Relaxed surfaces of Rh2MnPb (Fm-3m)

Miller indices refer to the conventional cell with roughly a = 6.3 Å. A slab's termination, or an adsorbate's site, needn't be the most stable one. Unless it was free, the lattice is the bulk crystal's, which may come from another functional.

A (110) slab (4 Mn, 4 Pb and 8 Rh atoms, net moment 18.3 μB), relaxed in RPBE:
16
Lattice="4.5641 0 0 0 6.4546 0 0 0 21.2661" pbc="T T F"
Pb 0 3.227 6.885
Mn 0 0 7.264
Rh 2.282 1.664 7.401
Rh 2.282 4.791 7.401
Rh 0 1.645 9.434
Rh 0 4.81 9.434
Mn 2.282 3.227 9.503
Pb 2.282 0 9.559
Pb 0 3.227 11.707
Mn 0 0 11.763
Rh 2.282 1.582 11.832
Rh 2.282 4.872 11.832
Rh 0 1.563 13.866
Rh 0 4.891 13.866
Mn 2.282 3.227 14.003
Pb 2.282 0 14.381

A (110) slab with O added as an adsorbate (8 Mn, 1 O, 8 Pb and 16 Rh atoms, net moment 36 μB), relaxed in RPBE with the first 16 atoms held:
33
Lattice="4.5641 6.4546 0 -4.5641 6.4546 0 0 0 21.2661" pbc="T T F"
Pb 0 3.227 5.635
Pb 0 9.682 5.635
Mn 0 0 6.014
Mn 0 6.455 6.014
Rh -2.282 4.791 6.151
Rh 2.282 4.791 6.151
Rh -2.282 8.119 6.151
Rh 2.282 8.119 6.151
Rh 0 1.645 8.184
Rh 0 4.81 8.184
Rh 0 8.099 8.184
Rh 0 11.264 8.184
Mn -2.282 3.227 8.253
Mn 2.282 3.227 8.253
Pb -2.282 6.455 8.309
Pb 2.282 6.455 8.309
Pb 0.01 3.227 10.405
Mn -0.003 0.039 10.542
Mn -0.002 6.415 10.543
Pb -0.007 9.682 10.468
Rh -2.285 4.865 10.589
Rh 2.273 4.893 10.597
Rh -2.292 8.015 10.599
Rh 2.279 8.044 10.589
Rh 0.006 7.956 12.61
Rh 0.006 11.407 12.611
Rh 0.031 1.776 12.708
Rh 0.029 4.679 12.708
Mn -2.164 9.683 12.745
Mn 2.178 9.682 12.78
Pb 2.269 6.419 13.137
Pb -2.293 6.488 13.138
O -0.959 3.224 13.907

A (110) slab with CO added as an adsorbate (1 C, 8 Mn, 1 O, 8 Pb and 16 Rh atoms, net moment 36.7 μB), relaxed in RPBE with the first 16 atoms held:
34
Lattice="4.5641 6.4546 0 -4.5641 6.4546 0 0 0 21.2661" pbc="T T F"
Pb 0 3.227 5.635
Pb 0 9.682 5.635
Mn 0 0 6.014
Mn 0 6.455 6.014
Rh -2.282 4.791 6.151
Rh 2.282 4.791 6.151
Rh -2.282 8.119 6.151
Rh 2.282 8.119 6.151
Rh 0 1.645 8.184
Rh 0 4.81 8.184
Rh 0 8.099 8.184
Rh 0 11.264 8.184
Mn -2.282 3.227 8.253
Mn 2.282 3.227 8.253
Pb -2.282 6.455 8.309
Pb 2.282 6.455 8.309
Pb 0.001 9.682 10.447
Pb 0.001 3.227 10.471
Mn 0.001 6.478 10.502
Mn 0.001 12.886 10.502
Rh -2.29 4.879 10.587
Rh 2.292 4.879 10.587
Rh -2.272 8.03 10.587
Rh 2.274 8.03 10.587
Rh 0.003 1.465 12.59
Rh 0.003 4.989 12.59
Mn -2.182 3.227 12.767
Mn 2.189 3.227 12.767
Rh 0.003 8.231 12.79
Rh 0.003 11.132 12.79
Pb -2.279 6.455 13.154
Pb 2.285 6.454 13.154
C 0.015 9.682 14.226
O 0.027 9.682 15.417

A (110) slab (8 Mn, 8 Pb and 16 Rh atoms, net moment 36.6 μB), relaxed in RPBE with the first 16 atoms held:
32
Lattice="4.5641 6.4546 0 -4.5641 6.4546 0 0 0 21.2661" pbc="T T F"
Pb 0 3.227 5.635
Pb 0 9.682 5.635
Mn 0 0 6.014
Mn 0 6.455 6.014
Rh -2.282 4.791 6.151
Rh 2.282 4.791 6.151
Rh -2.282 8.119 6.151
Rh 2.282 8.119 6.151
Rh 0 1.645 8.184
Rh 0 4.81 8.184
Rh 0 8.099 8.184
Rh 0 11.264 8.184
Mn -2.282 3.227 8.253
Mn 2.282 3.227 8.253
Pb -2.282 6.455 8.309
Pb 2.282 6.455 8.309
Pb 0 9.682 10.448
Pb 0 3.227 10.459
Mn 0 6.46 10.515
Mn 0 12.904 10.515
Rh -2.28 4.878 10.585
Rh 2.28 4.878 10.585
Rh -2.284 8.031 10.585
Rh 2.284 8.032 10.585
Rh -0.001 1.555 12.616
Rh -0.001 4.899 12.616
Rh 0 8.039 12.618
Rh 0 11.325 12.617
Mn 2.282 3.227 12.75
Mn 2.28 9.682 12.749
Pb -2.282 6.455 13.125
Pb 2.282 6.454 13.125
